Relaxed structures from a DFT study of these cases:
- the reaction N-H* + Hf(NMe2)4 → N-Hf(NMe2)3* + HNMe2 (Hf(NMe2)4 = tetrakis(dimethylamido)hafnium) at a full inhibitor layer of methanesulfonic acid (bound by MeSO3H + NH2* → CH3SO3* + NH3; 3.4 per nm²), less one molecule per cell, on amorphous Si3N4 with 4.3 NH2 and 4.3 NH per nm²
- tetrakis(dimethylamido)hafnium adsorbed on a full inhibitor layer of methanesulfonic acid (bound by MeSO3H + NH2* → CH3SO3* + NH3; 3.4 per nm²), less one molecule per cell, on amorphous Si3N4 with 4.3 NH2 and 4.3 NH per nm²
- the reaction [CH3O3S]* + Hf(NMe2)4 → NMe2* + [CH3O3S]Hf(NMe2)3 (Hf(NMe2)4 = tetrakis(dimethylamido)hafnium) at a full inhibitor layer of methanesulfonic acid (bound by MeSO3H + NH2* → CH3SO3* + NH3; 3.4 per nm²), less one molecule per cell, on amorphous Si3N4 with 4.3 NH2 and 4.3 NH per nm²
- the reaction [CH3O3S]* + Hf(NMe2)4 → NMe2* + [CH3O3S]Hf(NMe2)3 (Hf(NMe2)4 = tetrakis(dimethylamido)hafnium) at a full inhibitor layer of methanesulfonic acid (bound by MeSO3H + NH2* → CH3SO3* + NH3; 3.4 per nm²) on amorphous Si3N4 with 4.3 NH2 and 4.3 NH per nm²
- the reaction N-H* + Hf(NMe2)4 → N-Hf(NMe2)3* + HNMe2 (Hf(NMe2)4 = tetrakis(dimethylamido)hafnium) at a full inhibitor layer of methanesulfonic acid (bound by MeSO3H + NH2* → CH3SO3* + NH3; 3.4 per nm²) on amorphous Si3N4 with 4.3 NH2 and 4.3 NH per nm²
- tetrakis(dimethylamido)hafnium adsorbed on a full inhibitor layer of methanesulfonic acid (bound by MeSO3H + NH2* → CH3SO3* + NH3; 3.4 per nm²) on amorphous Si3N4 with 4.3 NH2 and 4.3 NH per nm²

They can include metastable forms and reference structures, such as a clean host or a free molecule. Learned potentials proposed many of the starting structures, and made any amorphous part.

A slab (C12H56HfN46O12S4Si31), relaxed in r2SCAN+rVV10 with the first 39 atoms held:
162
Lattice="10.7284 0 0 0.5929 10.8538 0 0 0 30" pbc="T T F"
H 2.188 4.547 6
H 5.754 2.33 6.18
H 10.494 4.261 6.169
H 3.997 7.335 6.398
H 6.981 8.052 6.417
H 3.483 2.948 6.589
H 6.258 10.457 6.727
H 5.228 4.859 6.786
Si 1.007 4.577 6.898
H 1.956 8.568 7.009
H 10.335 1.802 7.178
N 3.734 6.919 7.282
Si 5.192 1.868 7.478
N 3.711 2.662 7.536
N 8.811 6.255 7.483
H 2.967 10.382 7.474
N 5.474 0.144 7.553
H 8.732 0.884 7.606
H 11.187 8.916 7.608
N 0.959 6.191 7.706
Si 7.428 7.49 7.714
N 8.138 0.096 7.828
Si 4.791 5.75 7.882
Si 2.231 7.385 7.867
N 10.335 8.554 8.019
N 1.193 3.546 8.275
Si 10.277 6.88 8.401
N 3.258 10.443 8.433
Si 10.619 2.415 8.501
N 6.178 6.616 8.522
Si 6.697 0.455 8.707
N 6.376 2.136 8.839
Si 2.889 3.427 8.774
Si 9.291 9.658 8.783
Si 8.696 4.95 8.914
N 7.897 8.588 8.904
N 9.094 3.269 8.985
N 3.942 4.813 9.137
N 2.371 7.853 9.543
Si 2.235 0.792 9.608
N 0.513 1.131 9.579
Si 3.472 9.262 9.643
Si 7.49 3.039 9.821
N 9.804 5.964 9.79
N 7.275 4.749 9.893
N 3.058 2.263 9.992
N 4.974 8.639 10.006
Si 6.624 8.928 10.014
Si 6.418 6.212 10.211
N 9.659 10.451 10.334
N 7.119 10.528 10.36
Si 3.943 5.098 10.827
N 3.368 10.565 10.803
Si 10.533 0.209 10.934
Si 1.97 7.113 11.131
N 7.039 7.616 11.085
N 5.018 6.299 11.234
N 2.32 5.364 11.29
N 7.759 2.449 11.43
Si 10.052 5.771 11.455
Si 8.451 10.238 11.529
Si 3.653 2.451 11.601
N 4.672 3.777 11.6
Si 4.714 7.959 11.656
N 0.939 9.655 11.716
N 10.539 4.122 11.811
N 0.389 7.056 11.79
N 3.052 8.039 12.148
N 4.716 1.237 12.164
N 10.456 1.361 12.285
Si 9.414 2.785 12.257
Si 1.455 4.25 12.304
Si 4.292 10.705 12.261
Si 6.421 1.684 12.405
H 4.922 4.082 12.537
N 8.74 5.999 12.53
Si 7.918 7.454 12.511
N 8.963 8.802 12.481
N 2.21 2.714 12.563
Si 10.68 8.533 12.628
N 5.204 9.307 12.659
N 7.267 0.276 12.855
H 6.163 9.565 12.856
Si 2.093 9.326 12.988
H 8.472 5.21 13.12
Si 1.256 1.412 13.198
N 2.28 0.017 13.311
H 7.616 0.13 13.792
O 6.287 2.684 13.77
N 8.968 3.329 13.815
O 6.809 7.314 13.757
O 1.41 4.941 13.886
O 3.867 5.089 13.99
N 0.928 8.674 14.053
H 9.778 3.633 14.34
H 8.453 2.705 14.418
S 2.673 5.367 14.732
O 0.855 1.969 14.771
H 10.845 6.492 14.908
H 8.747 7.382 14.866
H 6.149 9.834 15.029
O 4.827 7.513 15.107
O 4.403 2.009 15.207
S 5.82 2.227 15.207
O 2.441 6.703 15.184
S 6.244 7.524 15.208
H 3.954 9.552 15.216
H 7.822 9.287 15.282
H 9.833 8.641 15.408
O 6.676 1.153 15.635
C 6.788 9.152 15.575
H 2.537 3.275 15.74
H 5.681 4.515 15.674
H 9.024 5.118 15.696
C 9.409 7.668 15.674
O 11.297 10.753 15.68
H 2.754 0.237 15.758
N 10.45 6.67 15.83
S 10.798 1.303 15.965
C 6.203 3.67 16.115
H 7.278 3.83 16.088
C 2.608 4.292 16.105
O 6.847 6.564 16.087
C 3.772 10.149 16.108
O 9.59 2.037 16.196
C 9.856 5.429 16.332
H 10.595 4.631 16.359
H 4.743 10.397 16.545
H 3.547 4.441 16.632
H 8.848 7.741 16.598
Hf 1.278 8.351 16.569
H 6.677 9.31 16.645
H 1.787 4.605 16.744
H 9.266 10.129 16.763
H 2.137 1.369 17.133
H 5.876 3.491 17.139
N 2.95 9.445 17.067
H 9.468 5.583 17.337
C 1.098 1.574 17.369
H 3.947 7.024 17.573
H 0.946 2.595 17.711
C 9.493 9.937 17.807
N 1.886 6.933 17.987
N 10.686 9.13 17.997
H 0.737 0.855 18.106
H 9.005 0.07 18.286
C 3.26 6.619 18.317
H 8.611 9.466 18.274
H 3.422 5.531 18.384
C 3.436 9.682 18.409
H 4.47 9.322 18.531
H 1.047 5.092 18.662
H 3.454 10.753 18.667
H 10.705 6.507 18.754
C 1.012 6.183 18.855
H 2.821 9.178 19.15
H 3.547 7.013 19.306
C 10.912 9.083 19.432
H 1.053 8.485 19.684
H 11.062 10.095 19.845
H 1.29 6.3 19.916
H 10.043 8.661 19.963

A slab (C10H49HfN45O12S4Si31), relaxed in r2SCAN+rVV10 with the first 39 atoms held:
152
Lattice="10.7284 0 0 0.5929 10.8538 0 0 0 30" pbc="T T F"
H 2.188 4.547 6
H 5.754 2.33 6.18
H 10.494 4.261 6.169
H 3.997 7.335 6.398
H 6.981 8.052 6.417
H 3.483 2.948 6.589
H 6.258 10.457 6.727
H 5.228 4.859 6.786
Si 1.007 4.577 6.898
H 1.956 8.568 7.009
H 10.335 1.802 7.178
N 3.734 6.919 7.282
Si 5.192 1.868 7.478
N 3.711 2.662 7.536
N 8.811 6.255 7.483
H 2.967 10.382 7.474
N 5.474 0.144 7.553
H 8.732 0.884 7.606
H 11.187 8.916 7.608
N 0.959 6.191 7.706
Si 7.428 7.49 7.714
N 8.138 0.096 7.828
Si 4.791 5.75 7.882
Si 2.231 7.385 7.867
N 10.335 8.554 8.019
N 1.193 3.546 8.275
Si 10.277 6.88 8.401
N 3.258 10.443 8.433
Si 10.619 2.415 8.501
N 6.178 6.616 8.522
Si 6.697 0.455 8.707
N 6.376 2.136 8.839
Si 2.889 3.427 8.774
Si 9.291 9.658 8.783
Si 8.696 4.95 8.914
N 7.897 8.588 8.904
N 9.094 3.269 8.985
N 3.942 4.813 9.137
N 2.371 7.853 9.543
Si 2.25 0.796 9.608
N 0.532 1.142 9.572
Si 3.463 9.266 9.651
Si 7.493 3.037 9.83
N 9.806 5.955 9.789
N 7.272 4.748 9.889
N 3.087 2.254 9.977
N 4.964 8.643 10.019
Si 6.615 8.926 10.014
Si 6.407 6.204 10.214
N 9.657 10.507 10.305
N 7.108 10.529 10.352
Si 3.942 5.082 10.825
N 3.375 10.575 10.819
Si 10.539 0.225 10.909
Si 1.971 7.096 11.121
N 6.996 7.616 11.102
N 5.004 6.289 11.235
N 2.319 5.348 11.274
N 7.767 2.459 11.448
Si 10.054 5.757 11.456
Si 8.447 10.278 11.492
Si 3.675 2.432 11.586
N 4.686 3.763 11.59
Si 4.706 7.948 11.661
N 0.954 9.658 11.662
N 0.391 7.05 11.768
N 10.543 4.123 11.855
N 4.724 1.222 12.187
N 3.033 8.027 12.155
N 10.465 1.351 12.273
Si 9.423 2.778 12.299
Si 1.477 4.24 12.311
N 8.976 8.822 12.335
Si 4.296 10.688 12.289
Si 6.429 1.691 12.428
N 2.225 2.689 12.526
H 4.924 4.071 12.531
N 8.715 6.002 12.496
Si 7.951 7.487 12.476
Si 10.653 8.547 12.53
N 5.18 9.274 12.699
N 7.276 0.272 12.865
H 6.134 9.505 12.943
Si 2.065 9.318 12.976
Si 1.268 1.4 13.17
H 8.494 5.266 13.164
N 2.874 10.837 13.36
H 7.79 0.2 13.736
O 6.28 2.722 13.76
N 9.009 3.251 13.89
O 1.512 4.939 13.866
O 6.995 7.538 13.866
O 3.973 5.081 13.989
N 0.809 8.722 13.998
H 9.802 3.634 14.392
H 8.553 2.593 14.512
O 0.893 2.01 14.696
S 2.76 5.414 14.694
H 9.99 5.922 14.899
H 6.938 10.165 15.002
O 2.579 6.776 15.07
O 8.873 8.223 15.243
S 6.057 2.338 15.268
S 7.461 7.908 15.318
H 5.52 9.166 15.445
O 4.713 1.867 15.459
H 5.588 4.612 15.544
H 3.4 9.099 15.574
C 6.567 9.371 15.641
O 10.518 0.068 15.674
O 7.135 1.466 15.664
H 2.947 3.384 15.804
H 7.308 4.221 15.826
C 10.03 5.599 15.94
S 0.376 1.344 16.018
C 6.281 3.911 16.002
H 10.495 4.604 15.968
C 2.664 4.388 16.11
H 2.637 0.767 16.187
O 7.013 6.867 16.186
Hf 11.157 8.479 16.204
H 8.999 5.461 16.3
H 1.657 4.438 16.512
O 10.292 2.315 16.677
C 3.469 8.919 16.65
H 6.744 9.623 16.685
H 3.378 4.792 16.829
N 10.754 6.542 16.755
H 4.058 7.999 16.791
C 1.878 1.092 16.895
H 6.098 3.794 17.069
H 4.056 9.742 17.09
N 2.163 8.833 17.258
H 2.155 2.031 17.367
H 1.688 0.309 17.625
N 10.015 9.197 17.801
H 8.689 7.56 17.883
H 0.721 5.094 18.147
C 10.879 6.036 18.104
H 8.795 0.349 18.169
H 10.533 0.064 18.304
H 7.964 9.11 18.347
C 8.888 8.503 18.384
H 9.896 5.808 18.545
C 10.149 10.469 18.476
C 2.315 8.756 18.697
H 0.648 6.756 18.751
H 2.863 7.851 19.002
H 2.898 9.611 19.085
H 1.343 8.755 19.187
H 9.056 8.291 19.453
H 10.055 10.341 19.566

A slab (C12H56HfN46O12S4Si31), relaxed in r2SCAN+rVV10 with the first 39 atoms held:
162
Lattice="10.7284 0 0 0.5929 10.8538 0 0 0 30" pbc="T T F"
H 2.188 4.547 6
H 5.754 2.33 6.18
H 10.494 4.261 6.169
H 3.997 7.335 6.398
H 6.981 8.052 6.417
H 3.483 2.948 6.589
H 6.258 10.457 6.727
H 5.228 4.859 6.786
Si 1.007 4.577 6.898
H 1.956 8.568 7.009
H 10.335 1.802 7.178
N 3.734 6.919 7.282
Si 5.192 1.868 7.478
N 3.711 2.662 7.536
N 8.811 6.255 7.483
H 2.967 10.382 7.474
N 5.474 0.144 7.553
H 8.732 0.884 7.606
H 11.187 8.916 7.608
N 0.959 6.191 7.706
Si 7.428 7.49 7.714
N 8.138 0.096 7.828
Si 4.791 5.75 7.882
Si 2.231 7.385 7.867
N 10.335 8.554 8.019
N 1.193 3.546 8.275
Si 10.277 6.88 8.401
N 3.258 10.443 8.433
Si 10.619 2.415 8.501
N 6.178 6.616 8.522
Si 6.697 0.455 8.707
N 6.376 2.136 8.839
Si 2.889 3.427 8.774
Si 9.291 9.658 8.783
Si 8.696 4.95 8.914
N 7.897 8.588 8.904
N 9.094 3.269 8.985
N 3.942 4.813 9.137
N 2.371 7.853 9.543
Si 2.238 0.792 9.606
N 0.518 1.129 9.571
Si 3.473 9.262 9.644
Si 7.488 3.039 9.821
N 9.799 5.97 9.791
N 7.277 4.75 9.895
N 3.063 2.262 9.988
N 4.976 8.638 10.006
Si 6.625 8.929 10.017
Si 6.418 6.213 10.214
N 9.661 10.455 10.326
N 7.12 10.529 10.361
Si 3.941 5.098 10.828
N 3.373 10.567 10.803
Si 10.536 0.208 10.923
Si 1.971 7.113 11.133
N 7.033 7.618 11.096
N 5.018 6.296 11.238
N 2.318 5.361 11.292
N 7.753 2.446 11.429
Si 10.048 5.778 11.457
Si 8.457 10.244 11.525
Si 3.655 2.449 11.596
N 4.671 3.777 11.602
Si 4.718 7.959 11.656
N 0.949 9.66 11.71
N 10.526 4.122 11.796
N 0.392 7.057 11.794
N 3.057 8.037 12.147
N 4.718 1.237 12.16
Si 9.408 2.782 12.249
N 10.452 1.363 12.263
Si 1.442 4.239 12.285
Si 4.295 10.705 12.262
Si 6.421 1.676 12.406
H 4.923 4.079 12.539
N 8.745 6.013 12.544
Si 7.929 7.471 12.516
N 8.978 8.809 12.46
N 2.208 2.709 12.551
Si 10.691 8.542 12.628
N 5.205 9.306 12.662
N 7.266 0.268 12.861
H 6.163 9.564 12.866
Si 2.101 9.327 12.988
H 8.462 5.219 13.119
Si 1.244 1.407 13.183
N 2.288 0.022 13.314
H 7.699 0.173 13.772
O 6.271 2.672 13.776
N 8.962 3.32 13.806
O 6.868 7.391 13.801
O 1.359 4.912 13.881
O 3.807 5.042 14.019
N 0.939 8.684 14.057
H 9.749 3.675 14.332
H 8.456 2.702 14.425
O 0.851 1.97 14.732
S 2.604 5.222 14.774
H 10.707 6.658 14.847
H 8.753 7.856 14.892
O 4.829 7.372 15.069
H 5.909 9.869 15.061
S 5.959 2.2 15.246
S 6.231 7.551 15.225
H 3.927 9.313 15.195
O 4.598 1.748 15.336
O 2.371 6.5 15.384
H 7.619 9.475 15.373
O 10.017 0.27 15.49
H 2.728 3.042 15.545
H 5.517 4.472 15.625
H 8.961 5.217 15.625
H 9.946 8.877 15.621
C 6.591 9.236 15.62
H 2.435 10.143 15.571
O 6.997 1.291 15.656
C 9.412 7.929 15.745
N 10.342 6.811 15.785
S 10.657 1.475 15.921
C 2.56 4.002 16.02
H 7.203 4.022 16.011
C 3.379 9.794 16.009
C 6.16 3.724 16.085
O 6.906 6.67 16.135
O 9.851 2.588 16.337
C 9.745 5.581 16.29
H 3.926 10.702 16.29
H 10.511 4.822 16.393
H 1.613 4.056 16.551
H 3.378 4.243 16.693
H 8.832 7.936 16.66
Hf 1.303 8.113 16.688
H 6.426 9.361 16.687
H 2.089 1.416 16.911
H 5.893 3.549 17.127
N 3.115 8.932 17.138
H 9.165 10.075 17.101
C 1.081 1.194 17.243
H 9.302 5.761 17.267
H 0.997 0.146 17.537
H 3.561 6.226 17.789
H 4.979 8.127 17.793
N 10.909 9.279 18.021
H 0.779 1.856 18.051
C 4.184 8.83 18.089
C 9.643 9.987 18.07
N 1.539 6.678 18.159
H 4.658 9.811 18.255
H 9.193 0.163 18.437
C 2.777 6.031 18.524
H 2.653 4.939 18.627
H 8.94 9.507 18.772
H 10.326 6.88 18.943
H 11.006 5.245 19.082
C 0.518 6.321 19.121
H 3.808 8.483 19.053
C 0.784 9.424 19.342
H 1.711 8.861 19.426
H 3.143 6.38 19.504
H 1.004 10.48 19.572
H 10.829 9.072 20.128
H 0.844 6.534 20.151

A slab (C4H32N42O12S4Si31), relaxed in r2SCAN+rVV10 with the first 39 atoms held:
125
Lattice="10.7284 0 0 0.5929 10.8538 0 0 0 25" pbc="T T F"
H 2.188 4.547 6
H 5.754 2.33 6.18
H 10.494 4.261 6.169
H 3.997 7.335 6.398
H 6.981 8.052 6.418
H 3.483 2.948 6.589
H 6.258 10.457 6.727
H 5.228 4.859 6.786
Si 1.007 4.577 6.898
H 1.956 8.568 7.009
H 10.335 1.802 7.179
N 3.734 6.919 7.282
Si 5.192 1.868 7.478
N 3.711 2.662 7.536
N 8.811 6.255 7.483
H 2.967 10.382 7.474
N 5.474 0.144 7.553
H 8.732 0.884 7.606
H 11.187 8.916 7.608
N 0.959 6.191 7.706
Si 7.428 7.49 7.714
N 8.138 0.096 7.828
Si 4.791 5.75 7.882
Si 2.231 7.385 7.867
N 10.335 8.554 8.019
N 1.193 3.546 8.275
Si 10.277 6.88 8.401
N 3.258 10.443 8.433
Si 10.619 2.415 8.501
N 6.178 6.616 8.522
Si 6.697 0.455 8.707
N 6.376 2.136 8.839
Si 2.889 3.427 8.774
Si 9.291 9.658 8.783
Si 8.696 4.95 8.914
N 7.897 8.588 8.904
N 9.094 3.269 8.985
N 3.942 4.813 9.137
N 2.371 7.853 9.543
Si 2.261 0.797 9.614
N 0.54 1.14 9.558
Si 3.481 9.261 9.638
Si 7.494 3.036 9.831
N 9.801 5.955 9.786
N 7.27 4.743 9.88
N 3.078 2.267 9.999
N 4.98 8.644 10.034
Si 6.638 8.921 10.04
Si 6.422 6.2 10.213
N 9.641 10.516 10.311
N 7.107 10.533 10.353
Si 3.938 5.084 10.829
N 3.416 10.563 10.807
Si 10.52 0.263 10.889
Si 1.964 7.065 11.101
N 7.044 7.589 11.087
N 5.011 6.288 11.231
N 2.311 5.334 11.289
N 7.763 2.477 11.453
Si 10.029 5.751 11.452
Si 8.431 10.313 11.52
Si 3.663 2.449 11.618
N 4.661 3.789 11.638
Si 4.692 7.934 11.64
N 0.962 9.684 11.603
N 11.108 7.052 11.732
N 10.524 4.119 11.837
N 3.027 7.989 12.135
N 4.745 1.248 12.178
N 10.478 1.361 12.258
Si 9.419 2.778 12.314
Si 1.445 4.235 12.331
Si 4.371 10.696 12.258
Si 10.65 8.564 12.424
N 8.972 8.847 12.365
Si 6.445 1.724 12.461
N 8.711 6.011 12.505
Si 7.941 7.498 12.502
N 2.217 2.7 12.571
H 4.903 4.103 12.575
N 5.258 9.265 12.625
Si 2.129 9.349 12.839
N 7.345 0.352 12.879
Si 1.275 1.379 13.179
H 8.595 5.355 13.273
N 2.924 10.828 13.309
H 5.455 9.109 13.606
H 7.618 0.091 13.815
O 6.254 2.749 13.788
N 9.016 3.243 13.908
O 1.345 4.936 13.885
O 7.017 7.567 13.909
N 0.865 8.773 13.866
O 3.775 5.169 14.19
H 9.767 3.687 14.421
H 8.557 2.577 14.516
H 1.033 8.02 14.525
O 0.88 1.833 14.74
S 2.512 5.376 14.852
H 9.094 9.013 15.208
O 4.424 2.026 15.28
S 5.828 2.325 15.251
O 2.207 6.688 15.34
O 9.65 0.459 15.351
S 7.44 7.337 15.423
O 8.414 6.282 15.475
O 6.741 1.307 15.7
H 5.523 4.61 15.66
H 7.508 9.678 15.737
H 2.631 3.259 15.839
C 8.219 8.86 15.84
S 10.755 1.184 15.903
H 1.964 10.122 15.876
H 7.208 4.084 15.957
C 6.156 3.833 16.084
O 6.217 7.204 16.149
C 2.338 4.247 16.182
H 1.307 4.265 16.527
C 1.184 0.056 16.602
H 2.096 0.598 16.842
O 10.503 2.25 16.824
H 8.527 8.767 16.881
H 3.012 4.604 16.961
H 5.925 3.663 17.134
H 1.314 10.506 17.501

A slab (C12H56HfN46O12S4Si31), relaxed in r2SCAN+rVV10 with the first 39 atoms held:
162
Lattice="10.7284 0 0 0.5929 10.8538 0 0 0 30" pbc="T T F"
H 2.188 4.547 6
H 5.754 2.33 6.18
H 10.494 4.261 6.169
H 3.997 7.335 6.398
H 6.981 8.052 6.418
H 3.483 2.948 6.589
H 6.258 10.457 6.727
H 5.228 4.859 6.786
Si 1.007 4.577 6.898
H 1.956 8.568 7.009
H 10.335 1.802 7.178
N 3.734 6.919 7.282
Si 5.192 1.868 7.478
N 3.711 2.662 7.536
N 8.811 6.255 7.483
H 2.967 10.382 7.474
N 5.474 0.144 7.553
H 8.732 0.884 7.606
H 11.187 8.916 7.608
N 0.959 6.191 7.706
Si 7.428 7.49 7.714
N 8.138 0.096 7.828
Si 4.791 5.75 7.882
Si 2.231 7.385 7.867
N 10.335 8.554 8.019
N 1.193 3.546 8.275
Si 10.277 6.88 8.401
N 3.258 10.443 8.433
Si 10.619 2.415 8.501
N 6.178 6.616 8.522
Si 6.697 0.455 8.707
N 6.376 2.136 8.839
Si 2.889 3.427 8.774
Si 9.291 9.658 8.783
Si 8.696 4.95 8.914
N 7.897 8.588 8.904
N 9.094 3.269 8.985
N 3.942 4.813 9.137
N 2.371 7.853 9.543
Si 2.27 0.802 9.62
N 0.547 1.149 9.564
Si 3.484 9.262 9.632
Si 7.488 3.032 9.838
N 9.796 5.965 9.783
N 7.273 4.74 9.891
N 3.076 2.283 10.02
N 4.981 8.636 10.01
Si 6.635 8.918 10.033
Si 6.417 6.197 10.207
N 7.107 10.53 10.341
N 9.648 10.533 10.306
Si 3.936 5.085 10.831
N 3.437 10.564 10.798
Si 10.528 0.276 10.897
Si 1.973 7.077 11.108
N 7.04 7.58 11.079
N 5.001 6.296 11.213
N 2.316 5.341 11.31
Si 10.043 5.756 11.442
N 7.744 2.466 11.472
Si 8.435 10.312 11.496
Si 4.706 7.943 11.625
N 0.973 9.687 11.586
Si 3.659 2.465 11.65
N 4.653 3.809 11.68
N 0.386 7.064 11.729
N 10.524 4.104 11.767
N 3.042 8.002 12.142
N 4.748 1.262 12.189
N 10.472 1.368 12.272
Si 9.416 2.782 12.291
Si 1.425 4.224 12.31
N 8.968 8.839 12.332
Si 4.376 10.704 12.257
Si 10.652 8.579 12.416
Si 6.448 1.694 12.496
N 8.748 6.014 12.528
Si 7.958 7.486 12.481
N 2.214 2.717 12.614
H 4.963 4.142 12.592
N 5.282 9.281 12.592
Si 2.136 9.373 12.837
N 7.378 0.333 12.882
H 8.562 5.26 13.194
Si 1.256 1.389 13.253
N 2.947 10.834 13.29
H 5.731 9.223 13.493
O 1.177 4.998 13.824
H 7.994 10.697 13.768
O 6.264 2.596 13.928
N 9.025 3.345 13.861
O 7.068 7.615 13.912
N 0.85 8.833 13.855
O 5.89 5.477 14.095
H 9.869 3.593 14.365
H 8.459 2.775 14.475
H 0.971 8.15 14.591
H 9.635 0.781 14.749
N 0.822 1.673 14.898
S 6.508 6.511 14.873
H 4.479 7.684 14.998
S 1.945 5.286 15.137
O 3.115 4.461 15.216
O 5.154 0.888 15.32
S 6.168 1.904 15.345
O 2.14 6.7 15.291
H 2.82 2.155 15.376
C 10.454 0.887 15.455
O 7.5 1.52 15.731
C 5.274 7.449 15.704
H 0.652 10.728 15.721
C 1.979 1.609 15.795
O 7.536 6.128 15.803
H 2.292 0.574 15.963
H 4.756 3.662 16.027
H 0.51 3.725 16.135
H 5.741 8.347 16.108
O 8.024 9.365 16.067
H 10.576 5.4 16.172
H 10.055 1.397 16.344
H 6.498 3.981 16.333
C 0.732 4.777 16.311
C 5.698 3.243 16.368
H 4.871 6.81 16.489
H 3.138 9.274 16.623
H 1.722 2.046 16.768
H 1.72 8.372 17.16
H 1.158 4.932 17.301
O 10.161 8.986 17.261
S 8.703 9.339 17.323
H 5.61 2.813 17.366
C 2.561 8.968 17.509
H 8.659 2.284 17.796
H 7.963 7.178 17.816
H 3.335 0.305 17.925
H 3.216 8.315 18.111
O 8.702 10.607 18.112
H 9.78 3.568 18.29
N 2.12 10.116 18.277
C 7.95 8.123 18.357
H 6.925 8.442 18.545
C 9.235 2.676 18.635
Hf 10.9 10.559 18.664
C 2.668 0.02 18.753
N 10.13 1.672 19.169
H 2.354 0.936 19.256
H 8.516 8.074 19.285
H 8.522 3.016 19.402
H 3.861 10.284 19.464
H 0.81 2.975 20.08
C 10.839 2.163 20.334
H 1.586 8.348 20.36
N 10.686 9.659 20.463
H 0.689 1.364 20.808
H 9.01 10.85 20.906
C 0.788 8.63 21.048
H 10.142 2.556 21.09
H 10.933 7.728 21.287
C 9.628 10.074 21.365
H 8.969 9.233 21.632
H 1.25 8.971 21.988
H 10.035 10.475 22.305

A slab (C5H35N43O9S3Si31), relaxed in r2SCAN+rVV10 with the first 39 atoms held:
126
Lattice="10.7284 0 0 0.5929 10.8538 0 0 0 30" pbc="T T F"
H 2.188 4.547 6
H 5.754 2.33 6.18
H 10.494 4.261 6.169
H 3.997 7.335 6.398
H 6.981 8.052 6.417
H 3.483 2.948 6.589
H 6.258 10.457 6.727
H 5.228 4.859 6.786
Si 1.007 4.577 6.898
H 1.956 8.568 7.009
H 10.335 1.802 7.178
N 3.734 6.919 7.282
Si 5.192 1.868 7.478
N 3.711 2.662 7.536
N 8.811 6.255 7.483
H 2.967 10.382 7.474
N 5.474 0.144 7.553
H 8.732 0.884 7.606
H 11.187 8.916 7.608
N 0.959 6.191 7.706
Si 7.428 7.49 7.714
N 8.138 0.096 7.828
Si 4.791 5.75 7.882
Si 2.231 7.385 7.867
N 10.335 8.554 8.019
N 1.193 3.546 8.275
Si 10.277 6.88 8.401
N 3.258 10.443 8.433
Si 10.619 2.415 8.501
N 6.178 6.616 8.522
Si 6.697 0.455 8.707
N 6.376 2.136 8.839
Si 2.889 3.427 8.774
Si 9.291 9.658 8.783
Si 8.696 4.95 8.914
N 7.897 8.588 8.904
N 9.094 3.269 8.985
N 3.942 4.813 9.137
N 2.371 7.853 9.543
Si 2.269 0.8 9.621
N 0.546 1.15 9.565
Si 3.481 9.262 9.636
Si 7.487 3.036 9.838
N 9.79 5.97 9.783
N 7.274 4.746 9.893
N 3.073 2.284 10.019
N 4.98 8.632 9.988
Si 6.625 8.928 10.018
Si 6.411 6.201 10.212
N 7.106 10.533 10.34
N 9.652 10.537 10.297
Si 3.937 5.075 10.831
N 3.427 10.563 10.801
Si 10.528 0.281 10.899
Si 1.994 7.076 11.108
N 6.987 7.614 11.123
N 4.996 6.29 11.203
N 2.321 5.337 11.313
Si 10.049 5.758 11.439
N 7.737 2.472 11.47
Si 8.443 10.297 11.482
Si 4.745 7.946 11.627
N 0.974 9.693 11.589
Si 3.645 2.46 11.654
N 4.649 3.799 11.687
N 0.402 7.056 11.723
N 10.524 4.108 11.769
N 3.063 8.017 12.127
N 4.736 1.252 12.182
N 10.453 1.371 12.277
Si 9.411 2.792 12.286
Si 1.427 4.226 12.32
N 8.994 8.831 12.303
Si 4.353 10.701 12.273
Si 10.671 8.569 12.404
Si 6.431 1.686 12.472
N 8.74 6.016 12.512
Si 7.97 7.496 12.494
N 2.204 2.712 12.62
H 4.945 4.139 12.602
N 5.219 9.271 12.661
Si 2.141 9.371 12.839
N 7.296 0.273 12.853
H 6.098 9.418 13.131
H 8.566 5.269 13.19
Si 1.238 1.389 13.271
N 2.927 10.842 13.294
O 1.186 5.008 13.823
H 8.171 10.849 13.783
O 6.29 2.575 13.913
N 9.01 3.359 13.856
N 0.862 8.804 13.852
O 7.178 7.706 13.966
O 5.819 5.669 14.09
H 8.395 2.815 14.443
H 9.853 3.552 14.386
H 1.012 8.094 14.557
H 9.581 0.847 14.71
N 0.786 1.663 14.908
S 6.485 6.644 14.909
H 4.627 8.067 14.938
O 3.093 4.408 15.233
S 1.942 5.259 15.157
O 4.971 0.989 15.276
S 6.096 1.876 15.324
O 2.154 6.668 15.337
H 2.789 2.068 15.442
C 10.358 0.958 15.459
O 7.366 1.319 15.713
C 5.297 7.669 15.698
C 1.911 1.574 15.845
H 11.226 10.81 15.809
O 7.457 6.19 15.861
H 4.877 3.77 15.973
H 2.175 0.53 16.054
H 0.491 3.693 16.109
H 10.545 5.364 16.135
H 5.818 8.467 16.225
H 9.938 1.518 16.303
C 5.777 3.273 16.327
H 6.64 3.935 16.272
C 0.7 4.746 16.297
H 4.746 7.027 16.384
H 1.643 2.055 16.793
H 5.649 2.882 17.336
H 1.093 4.9 17.301

A molecule (C7H21HfN3O3S), relaxed in r2SCAN+rVV10:
36
C7H21HfN3O3S
C -2.812 -2.675 -0.622
S -2.27 -1.242 -1.501
O -0.812 -1.432 -1.756
O -3.092 -1.072 -2.653
O -2.298 -0.114 -0.513
H -2.724 -3.527 -1.292
H -3.852 -2.52 -0.34
H -2.185 -2.806 0.258
Hf -0.085 0.107 -0.223
C 1.242 -2.45 0.618
N 0.682 -1.201 1.105
C 0.824 -1.075 2.541
H 0.738 -3.321 1.062
H 1.144 -2.528 -0.468
H 2.31 -2.53 0.865
H 0.41 -0.127 2.882
H 1.88 -1.113 2.842
H 0.307 -1.89 3.069
C 2.812 0.529 -1.519
N 1.392 0.757 -1.415
C 0.859 1.549 -2.506
H 3.373 1.474 -1.499
H 3.073 0.016 -2.456
H 3.157 -0.084 -0.686
H 1.026 1.074 -3.483
H -0.229 1.683 -2.399
H 1.295 2.558 -2.535
C 0.227 3.025 0.893
N -0.45 1.745 0.914
C -1.565 1.762 1.843
H 1.062 3.003 0.191
H -0.453 3.838 0.598
H 0.624 3.283 1.885
H -2.071 0.795 1.869
H -1.226 1.992 2.864
H -2.314 2.518 1.567
